Relaxed structures from a DFT study of the reaction SiH4(g) → SiH3* + H* (dissociative adsorption; SiH3 goes to the N atom and H to the Ga atom) at two top atoms that surface each other across a trough (bare Ga and bare N) on clean GaN(10-10)

They can include metastable forms and reference structures, such as a clean host or a free molecule. Learned potentials proposed many of the starting structures, and made any amorphous part.

A slab (Ga48H20N48Si), relaxed in r2SCAN+rVV10 with the first 48 atoms held:
117
Lattice="12.7076 0 0 0 10.3482 0 0 0 25" pbc="T T F"
H 0 4.658 6
H 3.177 4.658 6
H 6.354 4.658 6
H 9.531 4.658 6
H 0 9.832 6
H 3.177 9.832 6
H 6.354 9.832 6
H 9.531 9.832 6
H 0 2.281 6.529
H 3.177 2.281 6.529
H 6.354 2.281 6.529
H 9.531 2.281 6.529
H 0 7.455 6.529
H 3.177 7.455 6.529
H 6.354 7.455 6.529
H 9.531 7.455 6.529
Ga 0 0 7.483
Ga 3.177 0 7.483
Ga 6.354 0 7.483
Ga 9.531 0 7.483
N 0 1.949 7.483
N 3.177 1.949 7.483
N 6.354 1.949 7.483
N 9.531 1.949 7.483
Ga 0 5.174 7.483
Ga 3.177 5.174 7.483
Ga 6.354 5.174 7.483
Ga 9.531 5.174 7.483
N 0 7.123 7.483
N 3.177 7.123 7.483
N 6.354 7.123 7.483
N 9.531 7.123 7.483
Ga 1.589 2.587 8.4
Ga 4.765 2.587 8.4
Ga 7.942 2.587 8.4
Ga 11.119 2.587 8.4
N 1.589 4.536 8.4
N 4.765 4.536 8.4
N 7.942 4.536 8.4
N 11.119 4.536 8.4
Ga 1.589 7.761 8.4
Ga 4.765 7.761 8.4
Ga 7.942 7.761 8.4
Ga 11.119 7.761 8.4
N 1.589 9.71 8.4
N 4.765 9.71 8.4
N 7.942 9.71 8.4
N 11.119 9.71 8.4
N 1.591 1.925 10.221
N 4.765 1.923 10.219
N 7.938 1.925 10.223
N 11.119 1.923 10.22
Ga 1.59 5.131 10.246
Ga 4.765 5.131 10.246
Ga 7.941 5.13 10.246
Ga 11.12 5.132 10.246
N 1.589 7.097 10.221
N 4.766 7.097 10.22
N 7.943 7.097 10.22
N 11.12 7.098 10.221
Ga 1.59 10.309 10.246
Ga 4.765 10.309 10.244
Ga 7.943 10.309 10.245
Ga 11.12 10.307 10.246
Ga 0.001 2.586 11.105
Ga 3.183 2.587 11.115
Ga 6.346 2.587 11.119
Ga 9.528 2.586 11.106
Ga 0.001 7.761 11.107
Ga 3.177 7.758 11.105
Ga 6.354 7.758 11.104
Ga 9.531 7.761 11.105
N 0 4.522 11.163
N 3.177 4.524 11.162
N 6.353 4.523 11.162
N 9.531 4.521 11.163
N 0.002 9.696 11.165
N 3.179 9.694 11.165
N 6.353 9.694 11.162
N 9.531 9.696 11.163
N 3.178 1.907 12.989
N 6.347 1.906 13
N 9.53 1.903 12.997
N 12.706 1.903 12.996
N 0.002 7.079 12.998
N 3.179 7.079 12.997
N 6.352 7.077 12.995
N 9.532 7.077 12.996
Ga 0.002 5.131 13.087
Ga 3.186 5.126 13.087
Ga 6.344 5.125 13.086
Ga 9.529 5.13 13.086
Ga 0.002 10.306 13.089
Ga 3.176 10.312 13.08
Ga 6.358 10.31 13.073
Ga 9.532 10.305 13.087
Ga 1.59 2.724 13.626
Ga 7.938 2.723 13.631
Ga 11.119 2.726 13.633
Ga 1.591 7.9 13.634
Ga 4.766 7.9 13.631
Ga 7.942 7.896 13.629
Ga 11.12 7.898 13.634
Ga 4.76 2.702 13.723
N 1.591 4.514 13.889
N 4.765 4.516 13.899
N 7.94 4.514 13.89
N 11.119 4.517 13.892
N 1.593 9.691 13.898
N 4.769 9.696 13.905
N 7.941 9.687 13.891
N 11.12 9.689 13.894
H 4.521 1.881 15.487
H 6.459 0.531 16.054
Si 5.123 0.951 16.523
H 4.172 10.204 16.78
H 5.247 1.825 17.716

A slab (Ga48H20N48Si), relaxed in r2SCAN+rVV10 with the first 48 atoms held:
117
Lattice="12.7076 0 0 0 10.3482 0 0 0 25" pbc="T T F"
H 0 4.658 6
H 3.177 4.658 6
H 6.354 4.658 6
H 9.531 4.658 6
H 0 9.832 6
H 3.177 9.832 6
H 6.354 9.832 6
H 9.531 9.832 6
H 0 2.281 6.529
H 3.177 2.281 6.529
H 6.354 2.281 6.529
H 9.531 2.281 6.529
H 0 7.455 6.529
H 3.177 7.455 6.529
H 6.354 7.455 6.529
H 9.531 7.455 6.529
Ga 0 0 7.483
Ga 3.177 0 7.483
Ga 6.354 0 7.483
Ga 9.531 0 7.483
N 0 1.949 7.483
N 3.177 1.949 7.483
N 6.354 1.949 7.483
N 9.531 1.949 7.483
Ga 0 5.174 7.483
Ga 3.177 5.174 7.483
Ga 6.354 5.174 7.483
Ga 9.531 5.174 7.483
N 0 7.123 7.483
N 3.177 7.123 7.483
N 6.354 7.123 7.483
N 9.531 7.123 7.483
Ga 1.589 2.587 8.4
Ga 4.765 2.587 8.4
Ga 7.942 2.587 8.4
Ga 11.119 2.587 8.4
N 1.589 4.536 8.4
N 4.765 4.536 8.4
N 7.942 4.536 8.4
N 11.119 4.536 8.4
Ga 1.589 7.761 8.4
Ga 4.765 7.761 8.4
Ga 7.942 7.761 8.4
Ga 11.119 7.761 8.4
N 1.589 9.71 8.4
N 4.765 9.71 8.4
N 7.942 9.71 8.4
N 11.119 9.71 8.4
N 1.59 1.924 10.22
N 4.765 1.923 10.219
N 7.94 1.924 10.221
N 11.119 1.923 10.22
Ga 1.59 5.132 10.246
Ga 4.766 5.132 10.246
Ga 7.941 5.132 10.246
Ga 11.119 5.132 10.246
N 1.588 7.097 10.221
N 4.765 7.097 10.221
N 7.943 7.097 10.221
N 11.119 7.097 10.221
Ga 1.589 10.308 10.245
Ga 4.765 10.307 10.246
Ga 7.942 10.308 10.245
Ga 11.119 10.307 10.246
Ga 0.001 2.586 11.105
Ga 3.181 2.586 11.112
Ga 6.349 2.585 11.113
Ga 9.53 2.586 11.104
Ga 0.001 7.76 11.106
Ga 3.177 7.759 11.106
Ga 6.354 7.76 11.106
Ga 9.53 7.761 11.106
N 0 4.522 11.164
N 3.178 4.522 11.164
N 6.354 4.522 11.164
N 9.531 4.522 11.164
N 0 9.696 11.164
N 3.177 9.695 11.163
N 6.354 9.695 11.163
N 9.53 9.696 11.164
N -0.001 1.904 12.996
N 3.177 1.905 12.992
N 6.352 1.906 12.994
N 9.531 1.904 12.996
N 0.001 7.078 12.998
N 3.177 7.077 12.997
N 6.354 7.077 12.997
N 9.53 7.078 12.998
Ga 0.003 5.131 13.088
Ga 3.186 5.127 13.087
Ga 6.345 5.127 13.086
Ga 9.53 5.131 13.087
Ga 0 10.305 13.087
Ga 3.175 10.308 13.084
Ga 6.354 10.308 13.084
Ga 9.53 10.306 13.087
Ga 1.59 2.724 13.628
Ga 7.94 2.725 13.628
Ga 11.119 2.726 13.632
Ga 1.59 7.899 13.633
Ga 4.765 7.9 13.631
Ga 7.941 7.9 13.633
Ga 11.119 7.899 13.634
Ga 4.763 2.699 13.693
N 1.592 4.514 13.894
N 4.766 4.514 13.903
N 7.94 4.515 13.892
N 11.12 4.516 13.894
N 1.589 9.69 13.895
N 4.765 9.69 13.892
N 7.942 9.69 13.896
N 11.119 9.689 13.894
H 4.717 1.932 15.544
H 6.234 3.545 16.514
Si 4.946 2.855 16.729
H 3.791 3.766 16.824
H 5.014 1.93 17.887
